Relaxed surfaces of HfPa3Lu20ZrAl15C32 (Cm)

Miller indices refer to the conventional cell with roughly a = 12.0 Å, b = 13.9 Å, c = 11.9 Å, beta = 99.6°. A slab's termination, or an adsorbate's site, needn't be the most stable one. Unless it was free, the lattice is the bulk crystal's, which may come from another functional.

A (001) slab with C added as an adsorbate (15 Al, 33 C, 1 Hf, 20 Lu, 3 Pa and 1 Zr atoms), relaxed in RPBE with the first 48 atoms held:
73
Lattice="9.3063 0 0 -1.3462 9.2085 0 0 0 25.6796" pbc="T T F"
Al 7.308 0.378 6.531
Al 1.319 1.525 6.533
Al 4.641 2.682 6.532
Al 7.973 3.825 6.541
Al 1.983 4.98 6.532
Al 5.312 6.145 6.536
Al -0.683 7.286 6.531
Al 2.632 8.442 6.541
C 3.313 1.151 6.947
C 6.637 2.293 6.918
C 0.66 3.444 6.947
C 3.978 4.602 6.914
C 7.304 5.75 6.943
C 1.309 6.899 6.918
C 4.633 8.059 6.943
C 7.954 9.201 6.92
Lu 5.324 0.749 8.807
Lu 8.659 1.912 8.805
Lu 2.624 3.036 8.805
Lu 5.988 4.237 8.766
Lu -0.029 5.376 8.807
Lu 3.327 6.538 8.766
Lu 6.642 7.683 8.838
Lu 0.64 8.844 8.805
C 1.287 1.489 10.139
C 4.673 2.713 10.135
C 7.939 3.792 10.097
C 2.009 5.017 10.135
C 5.275 6.103 10.096
C 2.604 8.404 10.097
C 7.343 0.401 10.157
C -0.665 7.324 10.157
Hf 0.025 0.029 11.583
Lu 3.302 1.153 11.59
Pa 6.675 2.302 11.576
Lu 0.664 3.434 11.59
Pa 3.985 4.61 11.577
Lu 7.314 5.797 11.583
Pa 1.312 6.937 11.576
Lu 4.678 8.075 11.583
C 8.633 1.87 13.008
C 5.945 4.175 13.047
C 3.271 6.486 13.047
C 0.601 8.813 13.008
C 5.346 0.8 13.062
C 2.689 3.11 13.07
C 0.019 5.405 13.062
C 6.651 7.694 13.072
Lu 1.33 1.553 14.311
Lu 7.982 3.854 14.336
Lu 1.96 4.959 14.327
Lu -0.705 7.307 14.335
Lu 2.636 8.47 14.329
Lu 7.331 0.383 14.358
Lu 4.646 2.676 14.367
Lu 5.363 6.21 14.391
C 4.725 7.813 16.114
C 0.042 0.04 16.214
C 0.667 3.461 16.238
C 7.354 5.714 16.193
C 3.298 1.194 16.258
C 6.656 2.36 16.262
C 3.99 4.574 16.32
C 1.304 6.934 16.303
Al 8.643 1.962 16.625
Al 2.625 3.078 16.63
Al 5.995 4.238 16.608
Al 0.017 5.354 16.615
Al 3.206 6.382 16.604
Al 0.676 8.859 16.627
Al 5.198 1.109 16.896
Zr 6.81 7.658 17.132
C 4.782 8.587 17.258

A (001) slab with C added as an adsorbate (15 Al, 33 C, 1 Hf, 20 Lu, 3 Pa and 1 Zr atoms), relaxed in RPBE with the first 48 atoms held:
73
Lattice="9.3063 0 0 -1.3462 9.2085 0 0 0 25.6796" pbc="T T F"
Al 7.308 0.378 6.531
Al 1.319 1.525 6.533
Al 4.641 2.682 6.532
Al 7.973 3.825 6.541
Al 1.983 4.98 6.532
Al 5.312 6.145 6.536
Al -0.683 7.286 6.531
Al 2.632 8.442 6.541
C 3.313 1.151 6.947
C 6.637 2.293 6.918
C 0.66 3.444 6.947
C 3.978 4.602 6.914
C 7.304 5.75 6.943
C 1.309 6.899 6.918
C 4.633 8.059 6.943
C 7.954 9.201 6.92
Lu 5.324 0.749 8.807
Lu 8.659 1.912 8.805
Lu 2.624 3.036 8.805
Lu 5.988 4.237 8.766
Lu -0.029 5.376 8.807
Lu 3.327 6.538 8.766
Lu 6.642 7.683 8.838
Lu 0.64 8.844 8.805
C 1.287 1.489 10.139
C 4.673 2.713 10.135
C 7.939 3.792 10.097
C 2.009 5.017 10.135
C 5.275 6.103 10.096
C 2.604 8.404 10.097
C 7.343 0.401 10.157
C -0.665 7.324 10.157
Hf 0.025 0.029 11.583
Lu 3.302 1.153 11.59
Pa 6.675 2.302 11.576
Lu 0.664 3.434 11.59
Pa 3.985 4.61 11.577
Lu 7.314 5.797 11.583
Pa 1.312 6.937 11.576
Lu 4.678 8.075 11.583
C 8.633 1.87 13.008
C 5.945 4.175 13.047
C 3.271 6.486 13.047
C 0.601 8.813 13.008
C 5.346 0.8 13.062
C 2.689 3.11 13.07
C 0.019 5.405 13.062
C 6.651 7.694 13.072
Lu 1.331 1.54 14.343
Lu 7.336 0.357 14.371
Lu 4.642 2.681 14.38
Lu 8.01 3.809 14.365
Lu 1.981 4.981 14.38
Lu 5.344 6.182 14.359
Lu -0.708 7.311 14.371
Lu 2.611 8.477 14.365
C 7.942 9.187 15.926
C 3.338 1.181 16.231
C 0.686 3.473 16.231
C 7.323 5.735 16.233
C 4.615 8.075 16.233
C 6.679 2.301 16.307
C 3.992 4.619 16.273
C 1.31 6.942 16.307
Al 5.322 0.796 16.628
Al 2.669 3.088 16.644
Al 5.981 4.208 16.64
Al 0.018 5.381 16.628
Al 3.299 6.526 16.64
Al 8.665 2.024 16.805
Al 0.749 8.867 16.805
Zr 6.622 7.66 17.108
C 0.115 0.133 17.37

A (001) slab (15 Al, 32 C, 1 Hf, 20 Lu, 3 Pa and 1 Zr atoms), relaxed in RPBE with the first 48 atoms held:
72
Lattice="9.3063 0 0 -1.3462 9.2085 0 0 0 25.6796" pbc="T T F"
Al 7.308 0.378 6.531
Al 1.319 1.525 6.533
Al 4.641 2.682 6.532
Al 7.973 3.825 6.541
Al 1.983 4.98 6.532
Al 5.312 6.145 6.536
Al -0.683 7.286 6.531
Al 2.632 8.442 6.541
C 3.313 1.151 6.947
C 6.637 2.293 6.918
C 0.66 3.444 6.947
C 3.978 4.602 6.914
C 7.304 5.75 6.943
C 1.309 6.899 6.918
C 4.633 8.059 6.943
C 7.954 9.201 6.92
Lu 5.324 0.749 8.807
Lu 8.659 1.912 8.805
Lu 2.624 3.036 8.805
Lu 5.988 4.237 8.766
Lu -0.029 5.376 8.807
Lu 3.327 6.538 8.766
Lu 6.642 7.683 8.838
Lu 0.64 8.844 8.805
C 1.287 1.489 10.139
C 4.673 2.713 10.135
C 7.939 3.792 10.097
C 2.009 5.017 10.135
C 5.275 6.103 10.096
C 2.604 8.404 10.097
C 7.343 0.401 10.157
C -0.665 7.324 10.157
Hf 0.025 0.029 11.583
Lu 3.302 1.153 11.59
Pa 6.675 2.302 11.576
Lu 0.664 3.434 11.59
Pa 3.985 4.61 11.577
Lu 7.314 5.797 11.583
Pa 1.312 6.937 11.576
Lu 4.678 8.075 11.583
C 8.633 1.87 13.008
C 5.945 4.175 13.047
C 3.271 6.486 13.047
C 0.601 8.813 13.008
C 5.346 0.8 13.062
C 2.689 3.11 13.07
C 0.019 5.405 13.062
C 6.651 7.694 13.072
Lu 7.332 0.356 14.342
Lu 1.338 1.546 14.313
Lu 8.002 3.832 14.333
Lu 5.347 6.181 14.346
Lu -0.705 7.305 14.343
Lu 2.637 8.469 14.332
Lu 4.639 2.674 14.369
Lu 1.976 4.977 14.37
C 3.323 1.149 16.241
C 0.657 3.453 16.24
C 7.3 5.759 16.236
C 4.648 8.053 16.236
C 0.005 0.004 16.258
C 6.651 2.298 16.278
C 3.979 4.598 16.287
C 1.318 6.912 16.28
Al 5.314 0.784 16.613
Al 8.637 1.939 16.621
Al 2.647 3.062 16.63
Al 5.961 4.205 16.617
Al 0.01 5.372 16.613
Al 3.304 6.504 16.617
Al 0.673 8.824 16.622
Zr 6.637 7.675 17.089
